Relaxed crystal structures

YMgCoH6 (F-43m), relaxed in r2SCAN:
{"group": "F-43m", "cell": {"a": 6.678}, "sites": [["Y", "4a", 0, 0, 0], ["Mg", "4b", 0.5, 0.5, 0.5], ["Co", "4c", 0.25, 0.25, 0.25], ["H", "24g", 0.0024, 0.25, 0.25]]}

Li2MgCoN2 (I-42d), relaxed in r2SCAN:
{"group": "I-42d", "cell": {"a": 4.872, "c": 9.745}, "sites": [["Co", "4a", 0, 0, 0], ["Mg", "4b", 0, 0, 0.5], ["Li", "8c", 0, 0, 0.244], ["N", "8d", 0.2456, 0.25, 0.125]]}

MgCoH3 (R-3c), relaxed in r2SCAN:
{"group": "R-3c", "cell": {"a": 4.675, "c": 11.425}, "sites": [["Mg", "6a", 0, 0, 0.25], ["Co", "6b", 0, 0, 0], ["H", "18e", 0.4556, 0, 0.25]]}

CaMgCo2H6 (P4/mmm), relaxed in r2SCAN:
{"group": "P4/mmm", "cell": {"a": 3.412, "c": 6.863}, "sites": [["Ca", "1a", 0, 0, 0], ["Mg", "1b", 0, 0, 0.5], ["Co", "2h", 0.5, 0.5, 0.2618], ["H", "1c", 0.5, 0.5, 0], ["H", "1d", 0.5, 0.5, 0.5], ["H", "4i", 0, 0.5, 0.2537]]}

MgCoH3 (Pnma), relaxed in r2SCAN:
{"group": "Pnma", "cell": {"a": 4.673, "b": 6.61, "c": 4.669}, "sites": [["Mg", "4c", 0.0112, 0.25, 0.9993], ["Co", "4b", 0, 0, 0.5], ["H", "4c", 0.4951, 0.25, 0.0464], ["H", "8d", 0.2779, 0.0235, 0.722]]}

Mg3Mn2Co2H12 (Pm), relaxed in r2SCAN:
{"group": "Pm", "cell": {"a": 4.948, "b": 6.564, "c": 4.667, "beta": 90.28}, "sites": [["Co", "2c", 0, 0.2522, 0.5], ["Mn", "2c", 0.4947, 0.2271, 0.0094], ["Mg", "1a", 0.0033, 0, 0.9982], ["Mg", "1a", 0.546, 0, 0.5246], ["Mg", "1b", 0.9609, 0.5, 0.0052], ["H", "1a", 0.3982, 0, 0.1397], ["H", "1a", 0.9963, 0, 0.4628], ["H", "1b", 0.527, 0.5, 0.9744], ["H", "1b", 0.0023, 0.5, 0.5531], ["H", "2c", 0.2745, 0.2296, 0.7016], ["H", "2c", 0.187, 0.2845, 0.2116], ["H", "2c", 0.7296, 0.2725, 0.2964], ["H", "2c", 0.7977, 0.2329, 0.7812]]}

NaMgCoH4 (I4mm), relaxed in r2SCAN:
{"group": "I4mm", "cell": {"a": 3.357, "c": 11.442}, "sites": [["Na", "2a", 0, 0, 0], ["Mg", "2a", 0, 0, 0.2796], ["Co", "2a", 0, 0, 0.6692], ["H", "2a", 0, 0, 0.4521], ["H", "2a", 0, 0, 0.8103], ["H", "4b", 0, 0.5, 0.1507]]}

NaMgCoH4 (I4mm), no spin, relaxed in r2SCAN:
{"group": "I4mm", "cell": {"a": 3.356, "c": 11.175}, "sites": [["Na", "2a", 0, 0, 0], ["Mg", "2a", 0, 0, 0.268], ["Co", "2a", 0, 0, 0.6613], ["H", "2a", 0, 0, 0.5093], ["H", "2a", 0, 0, 0.8016], ["H", "4b", 0, 0.5, 0.1513]]}

MgCo2O4 (Imma), relaxed in r2SCAN:
{"group": "Imma", "cell": {"a": 5.8, "b": 5.784, "c": 8.07}, "sites": [["Co", "4e", 0, 0.25, 0.1343], ["Co", "4b", 0, 0, 0.5], ["Mg", "4d", 0.25, 0.25, 0.75], ["O", "8h", 0, 0.9905, 0.265], ["O", "8i", 0.2771, 0.25, 0.0018]]}
